Relaxed structures: amorphous SiO2/HfO2 with an oxide layer of 50% P and 50% Sn

Each slab has the added oxide between SiO2 below and HfO2 above. Learned potentials melted, quenched and relaxed it. DFT then relaxed only its middle, for up to 12 steps.

A slab (Hf24O114P4Si24Sn4), relaxed in r2SCAN:
170
Lattice="10.5 0 0 0 10.5 0 0 0 30" pbc="T T F"
O 8.393 4.509 5.308
O 8.244 7.063 5.297
O 7.973 9.884 5.382
O 0.347 5.81 5.519
O 7.394 2.097 5.65
O 5.726 4.216 5.782
O 3.001 4.612 5.811
Si 9.213 5.822 5.834
O 9.852 1.128 5.986
Si 7.237 3.66 6.086
Si 8.273 8.459 6.139
Si 8.248 0.815 6.158
O 0.649 3.451 6.229
Si 1.443 4.853 6.322
O 4.195 2.248 6.419
Si 4.308 3.884 6.506
O 9.821 8.393 6.576
Si 0.405 1.994 6.866
O 1.873 1.411 7.117
O 1.326 9.439 7.386
Si 3.43 1.327 7.506
O 9.158 5.789 7.461
O 7.431 8.527 7.554
O 3.8 10.243 7.611
O 7.784 0.582 7.712
O 7.485 3.846 7.699
O 1.698 5.361 7.853
Si 0.031 8.687 7.978
O 4.382 4.26 8.11
O 3.086 7.684 8.173
Si 2.68 9.255 8.233
O 10.147 2.132 8.261
Si 8.338 4.94 8.557
Si 7.905 9.722 8.593
Si 1.965 6.646 8.792
O 0.535 7.417 8.849
O 9.495 9.501 8.922
O 3.798 1.893 8.978
Si 4.144 3.505 9.56
O 9.259 4.067 9.587
O 7.67 5.973 9.601
O 2.098 9.595 9.718
Si 10.032 2.661 9.767
O 6.827 9.708 9.79
O 2.753 6.201 10.143
O 4.97 4.81 10.302
O 5.172 7.567 10.342
O 0.977 2.881 10.445
O 4.366 10.063 10.61
O 9.332 1.55 10.71
Si 4.313 6.229 10.732
Si 5.66 9.103 10.759
O 3.4 3.207 10.971
Si 7.982 6.375 11.129
Si 2.843 9.921 11.11
O 8.191 7.973 11.252
Si 2.104 2.437 11.518
O 2.283 0.824 11.668
O 9.463 5.831 11.71
O 6.741 5.926 12.042
O 2.595 8.681 12.156
Si 9.04 1.312 12.293
O 5.992 9.248 12.31
O 3.98 6.414 12.373
O 1.289 6.279 12.533
O 8.623 10.257 12.505
O 7.907 2.385 12.628
Si 8.609 8.659 12.683
P 10.293 6.4 12.913
Si 2.623 7.231 12.913
O 1.802 3.001 13.005
O 10.098 7.949 12.958
O 10.302 1.445 13.297
O 4.838 4.104 13.743
O 5.615 1.106 13.908
Sn 6.074 6.166 13.872
O 7.727 8.2 13.942
Sn 6.575 2.74 14.004
Si 1.001 2.139 14.141
O 9.891 5.682 14.146
Hf 6.207 9.713 14.237
O 7.292 4.595 14.275
O 2.628 7.308 14.494
O 5.34 7.841 14.552
O 2.011 1.083 14.828
P 4.426 4.224 15.246
O 0.357 3.133 15.264
O 7.72 0.014 15.522
O 4.562 9.807 15.539
O 8.076 2.479 15.568
O 4.762 5.695 15.571
O 3.022 3.887 15.686
Hf 8.711 4.766 15.803
O 5.425 3.237 15.918
Hf 3.845 7.907 16.002
O 7.582 6.334 16.12
Sn 3.035 0.408 16.355
P 8.173 1.155 16.399
O 10.394 5.39 16.692
Hf 1.24 4.066 16.771
O 2.503 9.08 16.812
O 9.536 0.993 17.029
O 7.122 1.286 17.602
O 4.321 1.356 17.655
O 7.758 4.185 17.686
O 4.894 7.482 17.736
O 1.851 1.407 17.752
Hf 6.81 6.224 17.903
Hf 5.606 2.863 18.042
O 5.224 4.851 18.132
O 2.271 5.584 18.091
O 0.151 3.349 18.24
O 0.583 7.631 18.529
O 7.254 8.188 18.545
Hf 0.113 1.282 18.896
O 8.612 6.105 18.924
P 1.418 6.492 19.038
O 3.852 3.187 19.354
Hf 9.33 4.265 19.397
Hf 3.068 1.208 19.472
Hf 9.068 8.001 19.474
Sn 5.281 8.475 19.488
O 3.985 9.941 19.522
O 9.211 10.129 19.489
Hf 7.542 0.834 19.645
O 8.927 2.266 19.6
Hf 4.04 5.132 19.698
O 6.304 2.488 19.88
O 0.504 5.63 19.945
O 1.325 10.418 19.86
O 5.657 6.46 20.029
O 2.569 6.837 20.092
O 1.418 2.391 20.232
O 6.534 9.756 20.453
O 8.077 7.324 21.101
O 10.403 8.145 21.227
O 9.771 4.069 21.439
O 4.724 4.565 21.622
O 7.354 1.184 21.732
O 7.252 4.631 21.741
O 4.791 8.035 21.747
Hf 0.649 10.095 21.697
O 4.741 1.186 21.782
O 10.062 1.288 21.76
Hf 1.3 6.654 21.948
O 1.969 4.658 21.965
Hf 6.231 2.912 22.118
Hf 6.337 6.446 22.148
Hf 0.899 2.856 22.225
O 2.041 0.999 22.29
O 2.063 8.603 22.495
Hf 6.138 10.125 22.461
Hf 8.912 7.867 22.82
O 6.937 8.394 22.95
Hf 8.823 4.559 23.143
O 10.216 6.291 23.156
Hf 8.691 1.246 23.296
Hf 3.517 4.661 23.268
O 9.651 9.767 23.258
Hf 3.617 1.382 23.429
Hf 3.757 8.008 23.405
O 7.585 2.998 23.626
O 7.786 6.233 23.645
O 4.864 2.982 23.658
O 4.942 6.274 23.667
O 2.488 6.417 23.709
O 10.06 2.915 23.778
O 2.386 2.991 23.83
O 4.318 9.963 23.853
O 7.075 0.302 24.036

A slab (Hf24O114P4Si24Sn4), relaxed in r2SCAN:
170
Lattice="10.5 0 0 0 10.5 0 0 0 30" pbc="T T F"
O 4.413 2.258 5.417
O 3.94 5.146 5.467
O 2.058 3.404 5.606
O 4.41 7.723 5.721
O 5.436 10.142 5.808
O 2.868 0.084 5.878
O 1.858 6.798 5.876
O 9.622 7.086 5.925
Si 3.628 3.621 5.951
O 0.536 1.276 6.114
O 7.02 7.79 6.083
Si 4.308 0.776 6.165
Si 3.434 6.524 6.203
O 0.703 9.109 6.295
O 10.113 3.799 6.446
Si 5.616 8.594 6.372
Si 0.883 2.815 6.535
O 7.891 5.193 6.556
Si 0.564 7.515 6.553
Si 1.424 10.497 6.614
Si 8.194 6.815 6.676
Si 8.693 3.921 7.22
O 8.135 2.381 7.267
O 3.928 3.719 7.54
O 4.317 1.161 7.757
O 3.536 6.479 7.813
O 5.439 8.671 7.989
O 1.507 2.741 8.051
O 0.491 7.145 8.149
O 1.609 0.13 8.236
O 6.822 0.281 8.285
O 8.406 7.182 8.257
Si 4.563 2.6 8.494
Si 7.302 1.797 8.551
O 6.127 2.892 8.592
O 8.848 4.271 8.78
Si 1.221 1.483 9.038
Si 6.03 9.64 9.139
Si 9.74 7.282 9.195
Si 3.23 6.071 9.346
O 10.313 0.946 9.65
O 2.348 4.724 9.572
O 9.934 8.794 9.807
O 8.059 2.127 9.963
O 4.134 2.876 10.012
O 4.66 5.798 10.076
O 4.88 10.303 10.085
O 7.041 8.897 10.164
O 1.972 1.953 10.348
Si 8.721 3.596 10.253
O 2.491 7.236 10.252
Si 2.684 3.414 10.484
O 9.562 6.298 10.455
Si 10.198 10.153 10.687
O 10.101 3.664 11.085
O 7.659 4.347 11.257
O 8.787 10.47 11.472
Si 7.572 9.421 11.647
O 1.042 9.941 11.602
Si 4.977 5.592 11.664
Si 4.68 10.103 11.702
Sn 8.12 6.361 11.794
Si 2.808 7.548 11.808
O 2.098 3.783 11.939
O 3.904 8.709 11.938
O 6.204 6.507 12.058
O 4.965 4.075 12.152
Si 0.562 3.31 12.343
O 6.214 10.092 12.308
O 3.773 0.726 12.403
O 3.658 6.225 12.443
O 8.223 8.201 12.443
O 0.296 1.755 12.62
Sn 6.51 2.946 12.607
Sn 1.878 0.663 13.036
O 1.722 7.511 13.011
O 8.745 5.591 13.493
O 0.465 4.043 13.797
O 2.401 2.187 14.3
O 6.424 3.813 14.46
Sn 2.734 6.563 14.459
O 1.615 9.922 14.642
Si 1.62 3.472 14.828
P 8.507 6.068 14.922
O 7.236 6.868 15.109
O 2.514 4.785 15.236
O 4.363 7.218 15.277
O 9.704 6.859 15.407
O 8.354 4.715 15.736
O 1.706 7.699 15.849
P 6.952 3.905 15.921
P 1.713 9.262 16
O 0.839 2.954 16.193
O 7.202 2.637 16.611
O 6.011 4.917 16.598
Hf 5.794 7.086 16.551
O 2.899 9.746 16.82
O 0.398 9.385 16.851
O 0.001 5.079 17.122
Hf 10.403 7.069 17.317
O 6.347 8.845 17.258
P 0.378 3.673 17.48
O 8.595 6.705 18.04
O 9.806 2.828 18.125
O 4.803 6.559 18.332
O 1.644 3.813 18.401
O 1.709 6.588 18.388
O 5.171 1.075 18.468
O 1.609 1.173 18.495
O 4.659 3.775 18.501
O 8.612 0.446 18.645
Hf 3.38 0.042 18.743
Hf 6.688 10.164 18.744
Hf 3.29 5.167 18.85
Hf 0.072 10.344 18.79
O 10.157 8.36 19.175
O 4.721 9.245 19.503
O 1.9 9.361 19.565
O 7.078 3.374 19.878
O 7.159 8.579 19.93
Hf 8.695 2.284 19.978
Hf 5.306 2.482 19.991
Hf 8.541 7.082 19.98
Hf 1.569 2.485 20.138
Hf 1.443 7.528 20.127
Hf 5.329 7.468 20.091
O 3.266 3.761 20.35
O 10.446 0.839 20.537
O 6.819 0.933 20.526
O 3.37 1.144 20.486
O 10.329 3.382 20.519
O 3.353 6.489 20.485
O 6.841 6.144 20.556
O 10.364 6.311 20.601
O 1.628 2.165 22.193
O 5.129 2.163 22.191
O 8.63 2.163 22.191
O 1.628 7.416 22.201
O 5.127 7.414 22.196
O 8.633 7.412 22.199
O 1.63 4.89 22.393
O 5.129 4.889 22.392
O 8.632 4.888 22.391
O 1.631 10.138 22.39
O 5.131 10.137 22.388
O 8.634 10.136 22.391
Hf 3.381 0.752 22.676
Hf 6.883 0.751 22.675
Hf 10.382 0.752 22.678
Hf 3.38 6.004 22.684
Hf 6.881 6.001 22.682
Hf 10.381 6.004 22.685
Hf 1.629 3.416 23.779
Hf 5.13 3.414 23.777
Hf 8.631 3.414 23.777
Hf 1.63 8.668 23.783
Hf 5.131 8.667 23.78
Hf 8.633 8.666 23.782
O 3.382 2.121 24.147
O 6.88 2.122 24.145
O 10.378 2.12 24.15
O 3.379 4.562 24.207
O 6.88 4.562 24.205
O 10.38 4.561 24.207
O 3.386 7.373 24.156
O 6.878 7.373 24.15
O 10.379 7.371 24.159
O 3.38 9.814 24.203
O 6.882 9.814 24.202
O 10.383 9.813 24.206

A slab (Hf24O114P4Si24Sn4), relaxed in r2SCAN:
170
Lattice="10.5 0 0 0 10.5 0 0 0 30" pbc="T T F"
O 0.461 9.756 5.261
O 0.655 1.933 5.367
O 9.621 7.134 5.456
O 3.019 0.403 5.694
O 9.746 4.379 5.76
Si 1.363 0.512 5.87
O 8.379 9.39 5.945
Si 9.87 8.713 5.955
Si 10.28 2.947 6.351
Si 9.252 5.818 6.404
O 5.738 10.232 6.374
O 7.651 5.815 6.81
O 3.642 8.702 6.812
Si 4.124 10.233 6.751
O 8.962 2.128 6.889
O 4.944 6.432 6.888
Si 7.14 9.61 7.002
O 2.16 6.698 7.351
O 0.056 8.493 7.408
O 1.25 0.537 7.487
Si 3.674 7.267 7.523
Si 6.43 6.566 7.602
O 0.745 3.134 7.667
O 6.796 8.162 7.665
O 10.139 5.967 7.76
Si 0.728 7.141 8.003
O 7.773 0.113 8.115
O 4.055 0.388 8.245
Si 8.644 1.46 8.341
Si 0.999 1.764 8.524
O 6.143 5.999 9.124
O 3.961 7.389 9.118
O 10.057 1.335 9.19
O 7.676 2.412 9.221
O 2.337 2.068 9.377
Si 3.165 0.686 9.639
O 1.135 6.969 9.554
O 1.842 10.271 10.048
Si 5.104 6.768 10.093
O 10.074 8.787 10.297
Si 7.582 2.558 10.827
Si 0.447 7.514 10.875
O 4.007 0.76 11.022
O 4.372 5.688 11.022
O 5.903 7.869 10.985
Si 0.666 9.782 11.054
O 6.08 3.031 11.281
O 8.655 3.638 11.33
O 7.836 1.085 11.498
O 10.403 6.312 11.783
O 1.381 8.494 11.824
O 10.266 0.195 12.046
O 8.092 9.03 12.056
O 7.654 6.33 12.196
Si 7.045 7.804 12.176
Si 8.65 0.015 12.378
O 2.197 5.105 12.405
Si 3.759 5.477 12.483
Si 3.951 0.638 12.657
Si 5.666 3.112 12.854
Sn 8.431 4.695 12.971
Si 0.773 5.577 12.962
O 4.515 4.223 13.149
O 4.213 9.593 13.056
O 2.507 1.017 13.334
O 5.072 1.643 13.273
O 3.9 6.873 13.305
O 10.344 4.385 13.448
O 6.239 8.076 13.565
O 6.968 3.546 13.711
Si 4.658 8.219 13.751
O 8.412 0.319 13.959
O 1.121 6.714 14.094
O 1.886 9.067 14.747
O 8.604 5.603 14.855
O 9.902 8.438 14.882
P 0.767 7.927 14.99
Sn 1.772 0.648 15.108
Si 8.905 0.745 15.42
O 10.453 1.218 15.398
O 4.464 8.329 15.39
O 7.984 2.021 15.933
O 2.962 2.246 15.901
O 7.175 7.276 15.931
P 7.926 5.937 16.128
O 1.255 7.416 16.404
O 6.901 4.829 16.566
O 8.55 10.217 16.652
Sn 2.879 8.449 16.839
Sn 5.821 8.134 16.983
O 1.949 10.346 17.016
P 3.563 2.725 17.207
Hf 7.031 2.945 17.271
O 4.018 4.177 17.279
O 8.846 6.084 17.342
O 4.53 9.671 17.436
O 4.922 1.952 17.543
O 4.287 7.024 17.584
O 2.582 2.403 18.378
O 8.659 3.405 18.459
O 6.737 9.204 18.507
Hf 8.608 10.328 18.592
O 10.261 9.118 18.682
O 10.132 1.193 18.848
O 6.981 1.345 18.815
O 2.359 5.699 18.77
O 2.418 8.493 18.818
Hf 5.188 0.249 18.946
Hf 4.564 5.471 18.929
O 6.543 6.618 18.86
Hf 1.322 10.488 18.965
O 6.301 4.141 19.121
Hf 8.19 5.345 19.147
O 10.333 6.146 19.309
O 3.235 0.279 19.725
P 1.227 5.593 19.728
O 1.008 4.151 20.233
Hf 9.966 2.664 20.288
O 3.928 4.173 20.283
Hf 3.096 2.454 20.4
Hf 6.655 8.004 20.357
Hf 10.134 8.07 20.393
O 8.398 9.176 20.403
Hf 6.871 2.724 20.474
O 5.156 9.417 20.535
Hf 3.224 8.659 20.585
O 5.029 1.69 20.74
O 4.678 6.891 20.681
O 1.244 1.586 20.826
O 8.445 4.046 20.814
O 8.31 6.698 20.819
O 1.228 9.32 20.827
O 8.413 1.447 20.91
O 1.481 6.623 20.902
O 3.099 2.613 22.531
O 6.601 2.614 22.531
O 10.102 2.611 22.533
O 3.103 7.863 22.529
O 6.605 7.864 22.528
O 10.105 7.864 22.527
O 3.102 0.086 22.724
O 6.604 0.088 22.725
O 10.102 0.085 22.727
O 3.103 5.336 22.726
O 6.6 5.336 22.726
O 10.099 5.336 22.727
Hf 1.351 1.2 23.015
Hf 4.853 1.201 23.013
Hf 8.354 1.201 23.016
Hf 1.351 6.45 23.011
Hf 8.35 6.45 23.013
Hf 4.852 6.452 23.012
Hf 3.101 3.863 24.116
Hf 6.599 3.864 24.115
Hf 10.101 3.864 24.117
Hf 3.102 9.114 24.113
Hf 6.603 9.115 24.113
Hf 10.102 9.111 24.114
O 1.352 2.568 24.488
O 4.851 2.567 24.485
O 8.353 2.569 24.488
O 1.351 5.01 24.538
O 4.851 5.01 24.54
O 8.348 5.01 24.541
O 1.351 7.818 24.482
O 4.854 7.82 24.483
O 8.352 7.819 24.484
O 1.352 10.259 24.541
O 4.851 10.26 24.538
O 8.351 10.261 24.542

A slab (Hf24O114P4Si24Sn4), relaxed in r2SCAN:
170
Lattice="10.5 0 0 0 10.5 0 0 0 30" pbc="T T F"
O 3.448 8.718 5.299
O 6.03 9.548 5.429
O 0.634 7.739 5.454
O 8.596 8.468 5.787
O 4.009 0.845 5.895
Si 2.166 7.961 6.025
Si 4.506 9.771 6.01
O 7.993 0.663 6.06
O 9.42 3.087 6.179
Si 7.485 9.611 6.202
O 9.349 5.873 6.27
O 2.666 6.396 6.251
Si 9.773 7.464 6.343
O 10.472 0.589 6.445
O 3.148 3.468 6.363
Si 9.185 1.55 6.738
Si 3.411 1.947 6.958
Si 9.834 4.478 6.984
Si 2.521 4.906 6.959
O 0.948 4.583 7.133
O 1.863 9.152 7.139
Si 1.078 0.036 7.5
O 2.069 1.305 7.616
O 4.611 9.432 7.608
O 7.209 9.273 7.764
O 10.144 7.732 7.92
O 8.902 1.745 8.339
O 4.399 2.02 8.255
O 3.348 5.159 8.316
O 9.188 4.302 8.473
Si 5.838 8.989 8.562
O 0.243 10.16 8.84
O 5.655 7.423 8.951
O 5.701 4.444 9.206
Si 10.289 8.657 9.222
Si 9.091 2.955 9.429
Si 4.783 3.049 9.47
Si 5.703 6.021 9.794
Si 3.067 5.098 9.934
O 8.85 8.426 9.892
O 5.994 9.658 10.039
O 3.412 3.541 10.219
O 0.992 8.208 10.207
O 1.542 5.464 10.329
O 7.865 2.967 10.449
O 5.511 2.025 10.455
O 10.333 2.79 10.49
O 4.248 6.027 10.587
O 7.128 6.226 10.569
Si 8.275 7.327 10.957
O 9.58 6.435 11.338
Si 6.825 2.14 11.363
Si 0.57 5.844 11.602
O 3.102 8.945 11.643
Si 6.612 9.662 11.556
O 7.303 0.632 11.742
Si 1.577 8.452 11.684
O 7.58 8.402 11.953
Si 0.196 2.953 12.078
O 1.592 2.231 12.326
O 1.434 6.967 12.409
O 0.354 4.516 12.466
O 3.751 0.853 12.552
O 6.479 3.066 12.626
O 0.715 9.357 12.711
O 5.455 9.452 12.656
Si 3.899 9.774 12.802
O 9.583 2.373 13.149
O 3.855 3.405 13.136
Si 2.925 2.066 13.211
Si 5.377 3.558 13.695
O 5.685 5.168 13.972
O 3.313 9.346 14.252
O 9.393 7.729 14.389
Sn 0.781 8.395 14.444
O 2.569 1.689 14.744
P 9.339 2.31 14.718
O 8.758 0.918 14.991
O 7.334 6.585 14.991
O 5.493 2.81 15.074
O 8.301 3.383 15.077
O 1.674 6.814 15.107
P 5.942 5.891 15.326
O 0.16 2.592 15.438
P 8.347 7.684 15.514
O 7.472 8.929 15.494
O 4.786 6.776 15.668
O 1.005 9.723 15.862
Sn 2.919 10.225 16.009
Hf 1.973 2.824 16.444
Sn 6.863 3.018 16.532
O 6.296 4.979 16.484
Hf 7.67 0.091 16.611
O 2.799 4.564 16.66
Sn 2.763 6.63 16.69
O 6.005 1.109 16.787
O 8.995 7.412 16.853
O 3.304 1.309 17.099
O 3.542 8.622 17.087
O 8.399 1.903 17.463
O 9.073 9.959 17.796
O 10.222 4.792 17.902
O 1.204 2.448 18.239
O 1.219 7.109 18.172
O 5.877 3.207 18.264
O 6.282 9.744 18.384
O 3.633 6.407 18.483
Hf 10.102 8.35 18.537
O 6.013 6.639 18.631
O 0.816 10.017 18.646
Hf 9.945 1.234 18.73
Hf 5.019 1.259 18.651
Hf 4.742 8.316 18.858
Hf 4.765 4.698 19.098
P 9.849 4.492 19.296
O 3.767 10.272 19.265
O 3.757 2.685 19.421
O 9.64 3.038 19.691
O 8.696 5.33 19.833
O 8.501 8.165 19.776
Hf 2.064 6.571 20.016
Hf 1.957 3.052 20.096
O 8.941 0.558 20.22
Hf 7.216 6.593 20.182
Hf 2.056 9.868 20.195
Hf 7.331 9.987 20.198
O 0.588 4.849 20.338
O 3.079 4.831 20.308
O 3.28 8.117 20.306
O 5.979 1.005 20.429
O 0.688 8.193 20.511
O 1.144 1.231 20.592
O 5.894 4.964 20.626
O 5.981 8.308 20.631
O 1.889 3.005 22.268
O 7.139 2.995 22.269
O 1.892 6.494 22.263
O 7.141 6.497 22.266
O 1.891 9.997 22.267
O 7.142 9.991 22.268
O 4.614 2.995 22.462
O 9.862 3 22.459
O 4.616 6.495 22.459
O 9.865 6.497 22.456
O 4.616 9.994 22.459
O 9.867 10 22.462
Hf 0.483 4.749 22.749
Hf 0.483 8.246 22.747
Hf 5.731 1.244 22.753
Hf 0.48 1.25 22.752
Hf 5.731 4.746 22.752
Hf 5.734 8.244 22.752
Hf 3.147 6.494 23.848
Hf 8.399 6.495 23.849
Hf 3.147 9.993 23.85
Hf 3.146 2.996 23.85
Hf 8.396 2.997 23.852
Hf 8.397 9.995 23.851
O 7.103 1.246 24.222
O 1.853 1.252 24.221
O 7.106 4.749 24.222
O 1.854 4.752 24.225
O 1.855 8.246 24.219
O 7.106 8.246 24.226
O 4.293 1.243 24.275
O 9.544 1.248 24.277
O 4.296 4.745 24.276
O 9.547 4.747 24.275
O 4.296 8.244 24.276
O 9.547 8.245 24.272

A slab (Hf24O114P4Si24Sn4), relaxed in r2SCAN:
170
Lattice="10.5 0 0 0 10.5 0 0 0 30" pbc="T T F"
O 6.463 9.793 5.328
O 0.962 0.732 5.381
O 8.982 10.395 5.388
O 3.79 0.089 5.609
O 9.45 2.54 5.629
O 8.366 7.775 5.566
O 7.145 3.904 5.708
O 9.337 5.275 5.939
Si 7.912 9.303 5.907
Si 9.97 1.032 5.989
O 4.889 5.607 6.012
O 4.597 8.189 6.056
Si 2.286 0.317 6.245
Si 5.062 9.721 6.166
O 4.737 3.018 6.252
Si 8.681 3.822 6.276
Si 5.747 4.28 6.443
Si 9.066 6.73 6.62
Si 4.341 6.861 6.917
O 0.046 7.358 6.95
O 1.889 9.407 6.957
O 2.49 1.681 7.119
O 2.732 6.909 7.262
Si 3.699 2.698 7.441
Si 1.471 7.931 7.514
O 7.829 9.237 7.54
O 9.979 0.842 7.605
O 5.452 10.163 7.705
O 8.748 3.639 7.896
O 8.011 6.479 7.88
O 3.157 4.156 7.982
O 6.177 4.528 7.994
O 5.326 6.929 8.226
O 0.675 4.201 8.62
Si 6.609 5.971 8.601
Si 6.807 9.943 8.595
O 4.516 2.015 8.66
O 7.5 0.918 8.834
Si 9.123 0.961 8.973
O 1.326 8.266 9.084
Si 9.73 3.74 9.168
Si 2.18 4.115 9.279
O 9.475 10.088 9.69
O 9.632 2.257 9.814
Si 3.518 1.449 9.87
O 2.696 10.493 9.862
O 2.413 2.667 10.033
O 6.587 9.179 10
O 6.782 5.819 10.207
O 9.426 4.864 10.268
O 2.575 5.337 10.281
O 9.485 7.554 10.345
Si 1.92 9.128 10.325
Si 9.643 9.076 10.896
O 4.591 1.3 11.016
O 2.807 7.968 11.07
Si 9.724 6.174 11.158
O 0.674 9.375 11.368
Si 2.308 6.438 11.452
Si 6.82 9.033 11.626
Si 6.985 6.046 11.815
O 0.715 6.265 11.779
O 8.41 9.298 11.939
O 6.379 7.534 12.089
O 8.553 6.092 12.267
O 5.906 10.068 12.442
Si 5.156 1.008 12.483
O 6.37 4.872 12.734
O 6.255 2.177 12.752
O 3.145 6.213 12.827
O 3.928 1.03 13.502
Si 5.985 3.538 13.582
O 4.459 3.718 14.005
O 1.084 2.85 14.071
Sn 3.359 7.669 14.129
O 2.202 9.199 14.202
Sn 3.014 2.494 14.529
O 6.909 3.313 14.938
O 5.125 8.082 14.852
Sn 0.291 3.88 15.541
O 2.541 4.383 15.602
O 10.104 5.697 15.554
O 2.619 6.843 15.764
Hf 1.632 10.06 15.904
O 2.703 1.222 15.961
O 7.804 8.521 15.963
O 7.622 1.062 16.09
O 10.389 8.761 16.143
P 7.584 2.596 16.159
O 9.005 3.132 16.173
P 3.095 5.547 16.448
O 4.645 5.535 16.49
Sn 6.07 7.642 16.478
O 0.114 0.771 16.622
Hf 9.296 7.103 16.689
Hf 8.957 10.065 16.916
O 7.267 6.161 17.052
O 0.95 3.415 17.329
O 6.755 2.995 17.402
O 2.738 9.305 17.356
O 2.43 5.551 17.815
O 5.796 8.767 18.153
Hf 5.98 4.987 18.275
O 8.886 8.52 18.32
O 10.11 6.37 18.421
Hf 0.386 1.845 18.486
O 9.152 0.688 18.622
P 2.793 9.863 18.805
O 4.079 0.204 18.943
O 4.715 3.438 18.902
O 4.849 6.51 18.856
O 1.583 0.273 19.016
O 9.703 3.498 18.971
Hf 0.828 4.828 19.006
Hf 5.546 1.62 19.358
O 1.742 3.024 19.693
O 7.33 4.982 19.683
O 2.655 8.639 19.707
P 6.134 8.751 19.661
O 6.699 10.195 19.859
Hf 9.098 7.27 20.055
O 7.159 7.719 20.095
O 7.293 2.042 20.274
O 2.198 5.498 20.37
Hf 3.634 6.918 20.37
Hf 8.662 0.271 20.512
Hf 3.428 3.699 20.544
Hf 8.541 3.662 20.515
O 5.001 8.606 20.691
O 9.9 5.404 20.826
O 9.864 1.81 20.925
O 9.726 8.978 20.866
O 4.588 1.998 20.967
O 4.663 5.267 21.047
O 3.482 0.127 22.598
O 8.735 0.133 22.584
O 3.482 3.616 22.605
O 8.735 3.629 22.584
O 3.484 7.115 22.597
O 8.737 7.127 22.581
O 0.759 0.129 22.793
O 6.005 0.129 22.781
O 0.76 3.627 22.796
O 6.007 3.627 22.787
O 0.763 7.129 22.788
O 6.008 7.125 22.777
Hf 4.887 1.877 23.083
Hf 10.144 1.879 23.075
Hf 4.89 5.375 23.082
Hf 10.145 5.379 23.072
Hf 4.892 8.875 23.075
Hf 10.147 8.879 23.073
Hf 2.227 0.125 24.184
Hf 7.475 0.129 24.166
Hf 2.225 3.624 24.189
Hf 7.479 3.629 24.169
Hf 2.227 7.124 24.182
Hf 7.478 7.128 24.163
O 8.766 1.882 24.541
O 8.767 5.383 24.535
O 3.519 8.87 24.545
O 8.766 8.879 24.533
O 1.075 1.876 24.613
O 3.518 1.869 24.562
O 6.327 1.878 24.603
O 1.075 5.379 24.609
O 3.517 5.373 24.557
O 6.327 5.382 24.603
O 1.076 8.876 24.61
O 6.327 8.879 24.596
